Relaxed structures: Fm-3m RbI(110) on Immm Sr2PdO3(001)

3 cells of RbI(110) on 8 of Sr2PdO3(001), with [001] along [100]; the film is strained by +2.9% and −3.8% in the plane and −0.7% along its normal. The learned potential PET-MAD placed the film on the substrate, for up to three pairs of terminations. DFT then relaxed up to 6 Å on each side of the interface, with the rest of the substrate held and the rest of the film rigid, and the same atoms of each slab alone.

The interface (21 I, 96 O, 32 Pd, 21 Rb and 64 Sr atoms), relaxed in r2SCAN+rVV10:
234
Lattice="7.0367 0 0 0 15.9698 0 0 0 56" pbc="T T F"
O 1.761 1.996 7.253
O 5.279 1.996 7.253
O 1.761 5.989 7.253
O 5.279 5.989 7.253
O 1.761 9.981 7.253
O 5.279 9.981 7.253
O 1.761 13.974 7.253
O 5.279 13.974 7.253
Sr 3.515 3.991 7.392
Sr 7.034 3.991 7.392
Sr 3.515 7.983 7.392
Sr 7.034 7.983 7.392
Sr 3.515 11.976 7.392
Sr 7.034 11.976 7.392
Sr 3.515 15.968 7.392
Sr 7.034 15.968 7.392
O 1.753 -0.001 9.209
O 5.271 -0.001 9.209
O 1.753 3.991 9.209
O 5.271 3.991 9.209
O 1.753 7.984 9.209
O 5.271 7.984 9.209
O 1.753 11.976 9.209
O 5.271 11.976 9.209
Pd 1.761 1.994 9.291
Pd 5.28 1.994 9.291
Pd 1.761 5.987 9.291
Pd 5.28 5.987 9.291
Pd 1.761 9.979 9.291
Pd 5.28 9.979 9.291
Pd 1.761 13.972 9.291
Pd 5.28 13.972 9.291
Sr 3.516 0 11.155
Sr 7.034 0 11.155
Sr 3.516 3.992 11.155
Sr 7.034 3.992 11.155
Sr 3.516 7.984 11.155
Sr 7.034 7.984 11.155
Sr 3.516 11.977 11.155
Sr 7.034 11.977 11.155
O 1.76 1.995 11.34
O 5.279 1.995 11.34
O 1.76 5.987 11.34
O 5.279 5.987 11.34
O 1.76 9.98 11.34
O 5.279 9.98 11.34
O 1.76 13.972 11.34
O 5.279 13.972 11.34
O 0 0 13.619
O 3.518 0 13.619
O 0 3.992 13.619
O 3.518 3.992 13.619
O 0 7.985 13.619
O 3.518 7.985 13.619
O 0 11.977 13.619
O 3.518 11.977 13.619
Sr 1.759 1.996 13.789
Sr 5.277 1.996 13.789
Sr 1.759 5.989 13.789
Sr 5.277 5.989 13.789
Sr 1.759 9.981 13.789
Sr 5.277 9.981 13.789
Sr 1.759 13.974 13.789
Sr 5.277 13.974 13.789
Pd 0 0 15.668
Pd 3.518 0 15.668
O 0 1.996 15.668
O 3.518 1.996 15.668
Pd 0 3.992 15.668
Pd 3.518 3.992 15.668
O 0 5.989 15.668
O 3.518 5.989 15.668
Pd 0 7.985 15.668
Pd 3.518 7.985 15.668
O 0 9.981 15.668
O 3.518 9.981 15.668
Pd 0 11.977 15.668
Pd 3.518 11.977 15.668
O 0 13.974 15.668
O 3.518 13.974 15.668
Sr 1.759 1.996 17.547
Sr 5.277 1.996 17.547
Sr 1.759 5.989 17.547
Sr 5.277 5.989 17.547
Sr 1.759 9.981 17.547
Sr 5.277 9.981 17.547
Sr 1.759 13.974 17.547
Sr 5.277 13.974 17.547
O 0 0 17.717
O 3.518 0 17.717
O 0 3.992 17.717
O 3.518 3.992 17.717
O 0 7.985 17.717
O 3.518 7.985 17.717
O 0 11.977 17.717
O 3.518 11.977 17.717
O 1.759 1.996 20.009
O 5.277 1.996 20.009
O 1.759 5.989 20.009
O 5.277 5.989 20.009
O 1.759 9.981 20.009
O 5.277 9.981 20.009
O 1.759 13.974 20.009
O 5.277 13.974 20.009
Sr 0 0 20.178
Sr 3.518 0 20.178
Sr 0 3.993 20.178
Sr 3.518 3.993 20.178
Sr 0 7.985 20.178
Sr 3.518 7.985 20.178
Sr 0 11.977 20.178
Sr 3.518 11.977 20.178
O 1.759 0 22.058
O 5.277 0 22.058
Pd 1.759 1.996 22.058
Pd 5.277 1.996 22.058
O 1.759 3.992 22.058
O 5.277 3.992 22.058
Pd 1.759 5.989 22.058
Pd 5.277 5.989 22.058
O 1.759 7.985 22.058
O 5.277 7.985 22.058
Pd 1.759 9.981 22.058
Pd 5.277 9.981 22.058
O 1.759 11.977 22.058
O 5.277 11.977 22.058
Pd 1.759 13.974 22.058
Pd 5.277 13.974 22.058
Sr 0 0 23.937
Sr 3.518 0 23.937
Sr 0 3.992 23.937
Sr 3.518 3.992 23.937
Sr 0 7.985 23.937
Sr 3.518 7.985 23.937
Sr 0 11.977 23.937
Sr 3.518 11.977 23.937
O 1.759 1.996 24.107
O 5.277 1.996 24.107
O 1.759 5.989 24.107
O 5.277 5.989 24.107
O 1.759 9.981 24.107
O 5.277 9.981 24.107
O 1.759 13.974 24.107
O 5.277 13.974 24.107
O 0.009 4.005 26.339
O 0.006 7.972 26.349
O 0.005 11.993 26.35
O 0.008 15.954 26.338
O 3.528 7.965 26.423
O 3.53 12.005 26.443
O 3.519 3.995 26.457
O 3.522 15.958 26.463
Sr 1.689 1.995 26.566
Sr 5.196 1.994 26.555
Sr 1.832 5.986 26.562
Sr 5.344 5.987 26.567
Sr 1.691 9.982 26.553
Sr 5.205 9.982 26.557
Sr 1.828 13.975 26.565
Sr 5.341 13.974 26.575
Pd 0.006 0.003 28.393
O 6.812 1.995 28.429
Pd 0.005 3.987 28.393
Pd 0.013 7.977 28.399
O 3.304 9.98 28.444
O 6.854 9.981 28.436
Pd 0.015 11.988 28.402
O 3.282 1.995 28.53
Pd 3.518 4 28.528
O 0.231 5.984 28.498
Pd 3.532 7.986 28.495
Pd 3.535 11.971 28.515
O 0.238 13.978 28.508
Pd 3.522 15.962 28.535
O 3.778 5.99 28.553
O 3.781 13.969 28.59
Sr 1.638 2 30.346
Sr 5.233 2.005 30.31
Sr 1.65 9.97 30.31
Sr 5.279 9.963 30.321
O 7.033 0.034 30.392
O 7.028 3.956 30.396
Sr 1.822 6.033 30.355
Sr 5.443 6.008 30.357
O 0.023 7.982 30.415
O 0.03 11.982 30.415
Sr 1.833 13.933 30.362
Sr 5.453 13.959 30.373
O 3.525 4.015 30.617
O 3.533 8.021 30.554
O 3.532 11.912 30.592
O 3.526 15.965 30.622
Rb 3.6 4.695 33.431
Rb 3.596 15.593 33.429
I 0.088 4.95 33.543
I 7.012 10.143 33.513
Rb 3.496 10.335 33.487
I 0.084 15.338 33.565
I 3.56 7.514 35.896
Rb 0.075 2.173 35.966
I 3.593 2.172 35.956
Rb 0.041 7.531 36.003
Rb 0.039 12.78 36.028
I 3.559 12.893 35.969
I 0.054 4.847 38.521
Rb 3.572 4.847 38.521
I 0.054 10.17 38.521
Rb 3.572 10.17 38.521
I 0.054 15.494 38.521
Rb 3.572 15.494 38.521
Rb 0.054 2.185 41.09
I 3.572 2.185 41.09
Rb 0.054 7.509 41.09
I 3.572 7.509 41.09
Rb 0.054 12.832 41.09
I 3.572 12.832 41.09
I 0.054 4.847 43.659
Rb 3.572 4.847 43.659
I 0.054 10.17 43.659
Rb 3.572 10.17 43.659
I 0.054 15.494 43.659
Rb 3.572 15.494 43.659
Rb 0.058 2.187 46.239
I 3.578 2.186 46.249
Rb 0.058 7.51 46.239
I 3.578 7.509 46.249
Rb 0.058 12.833 46.239
I 3.578 12.833 46.249
Rb 3.569 4.842 48.657
I 0.051 4.857 48.722
I 0.051 10.18 48.722
Rb 3.569 10.165 48.657
I 0.051 15.503 48.722
Rb 3.569 15.489 48.657

The strained slab of Fm-3m RbI(110) alone (21 I and 21 Rb atoms), relaxed in r2SCAN+rVV10:
42
Lattice="7.0367 0 0 0 15.9698 0 0 0 28.8" pbc="T T F"
I 0.095 4.824 6.769
Rb 3.613 4.819 6.842
I 0.085 10.177 6.766
Rb 3.499 15.485 6.847
I 7.014 15.494 6.765
Rb 3.605 10.171 6.854
Rb 0.081 7.497 9.237
Rb 0.049 12.822 9.241
Rb 0.048 2.17 9.256
I 3.563 2.176 9.272
I 3.598 7.5 9.259
I 3.565 12.83 9.27
I 0.059 4.835 11.835
Rb 3.578 4.835 11.835
I 0.059 10.158 11.835
Rb 3.578 10.158 11.835
I 0.059 15.482 11.835
Rb 3.578 15.482 11.835
Rb 0.059 2.173 14.404
I 3.578 2.173 14.404
Rb 0.059 7.497 14.404
I 3.578 7.497 14.404
Rb 0.059 12.82 14.404
I 3.578 12.82 14.404
I 0.059 4.835 16.972
Rb 3.578 4.835 16.972
I 0.059 10.158 16.972
Rb 3.578 10.158 16.972
I 0.059 15.482 16.972
Rb 3.578 15.482 16.972
Rb 0.064 2.175 19.552
I 3.584 2.174 19.563
Rb 0.064 7.498 19.552
I 3.584 7.497 19.563
Rb 0.064 12.821 19.552
I 3.584 12.82 19.563
I 0.056 4.845 22.035
Rb 3.575 4.83 21.971
I 0.056 10.168 22.035
Rb 3.575 10.153 21.971
I 0.056 15.491 22.035
Rb 3.575 15.476 21.971
